Relaxed structures: Cmce Ga(001) on Im-3m W(100)

3 cells of Ga(001) on 5 of W(100), with [100] along [01-1]; the film is strained by +0.1% and −1.6% in the plane and +0.8% along its normal. The learned potential PET-MAD placed the film on the substrate, for up to three pairs of terminations. DFT then relaxed up to 6 Å on each side of the interface, with the rest of the substrate held and the rest of the film rigid, and the same atoms of each slab alone.

The interface (Ga36W40), relaxed in r2SCAN+rVV10:
76
Lattice="3.1589 3.1589 0 -9.4765 6.3177 0 0 0 38.4" pbc="T T F"
W -1.573 1.579 7.176
W -4.732 4.738 7.176
W -1.573 4.738 7.176
W -7.891 7.897 7.176
W -4.732 7.897 7.176
W -3.156 3.159 8.571
W 0.002 3.159 8.571
W -9.474 6.318 8.571
W -6.315 6.318 8.571
W -3.156 6.318 8.571
W -1.579 1.579 10.222
W 1.58 1.579 10.222
W -4.738 4.738 10.222
W -1.579 4.738 10.222
W -4.738 7.897 10.222
W 0 0 11.765
W -3.159 3.159 11.765
W 0 3.159 11.765
W -6.318 6.318 11.765
W -3.159 6.318 11.765
W -1.58 1.578 13.374
W -4.736 4.735 13.377
W -1.577 4.735 13.379
W -7.896 7.895 13.367
W -4.735 7.893 13.37
W -3.157 3.155 14.936
W 0 3.157 14.912
W -6.314 6.311 14.897
W -3.15 6.306 14.92
W -6.317 9.474 14.907
W -1.586 1.582 16.527
W 1.578 1.578 16.502
W -4.723 4.721 16.536
W -4.725 7.88 16.506
W -1.58 4.736 16.555
W -0.018 3.17 18.001
W -6.316 6.311 17.957
W -6.292 9.451 18.028
W -3.161 3.157 18.149
W -3.134 6.292 18.064
Ga 1.567 1.603 19.45
Ga -1.528 1.515 19.459
Ga -4.805 4.804 19.547
Ga -4.69 7.842 19.454
Ga -1.569 4.72 19.63
Ga -6.117 9.341 20.835
Ga -2.833 2.808 21.299
Ga -3.696 6.752 21.525
Ga -7.706 7.767 22.116
Ga -1.968 5.112 22.352
Ga -6.027 5.947 22.36
Ga -1.222 1.141 22.53
Ga -3.604 3.623 23.935
Ga 0.566 2.545 24.024
Ga -4.659 7.801 23.967
Ga 0.01 0.013 24.776
Ga -1.043 4.224 24.776
Ga -5.255 5.277 24.776
Ga 1.587 1.596 26.266
Ga -2.625 2.649 26.266
Ga -3.678 6.861 26.266
Ga -0.968 0.999 27.004
Ga -2.021 5.211 27.004
Ga -6.233 6.264 27.004
Ga 0.759 2.5 28.645
Ga -3.453 3.553 28.645
Ga -4.506 7.765 28.645
Ga -0.922 4.211 29.197
Ga -5.133 5.264 29.197
Ga -9.345 6.317 29.197
Ga 0.939 1.418 31.233
Ga -3.273 2.471 31.233
Ga 1.578 3.791 31.195
Ga -2.634 4.844 31.195
Ga -6.846 5.897 31.195
Ga -4.326 6.682 31.233

The strained slab of Cmce Ga(001) alone (Ga36), relaxed in r2SCAN+rVV10:
36
Lattice="3.1589 3.1589 0 -9.4765 6.3177 0 0 0 25.6" pbc="T T F"
Ga -0.022 2.168 7.043
Ga -4.235 3.221 7.044
Ga -5.285 7.434 7.042
Ga 2.491 2.946 7.06
Ga -1.721 3.999 7.062
Ga -5.933 5.053 7.058
Ga -2.515 2.528 9.07
Ga -3.565 6.744 9.07
Ga -7.78 7.793 9.069
Ga -0.837 0.85 9.658
Ga -1.891 5.062 9.659
Ga -6.099 6.117 9.656
Ga 0.609 2.536 11.26
Ga -3.603 3.589 11.26
Ga -4.655 7.802 11.26
Ga -1.05 4.158 12.058
Ga -5.261 5.211 12.058
Ga -6.314 9.422 12.058
Ga -2.631 2.582 13.548
Ga -3.684 6.794 13.548
Ga -7.896 7.847 13.548
Ga -0.975 0.932 14.286
Ga -2.028 5.144 14.286
Ga -6.24 6.197 14.286
Ga 0.752 2.434 15.928
Ga -3.46 3.487 15.928
Ga -4.513 7.699 15.928
Ga -0.928 4.145 16.479
Ga -5.14 5.197 16.479
Ga -9.352 6.251 16.479
Ga 0.932 1.351 18.516
Ga -3.28 2.404 18.516
Ga 1.571 3.724 18.478
Ga -2.641 4.777 18.478
Ga -6.853 5.83 18.478
Ga -4.333 6.616 18.516
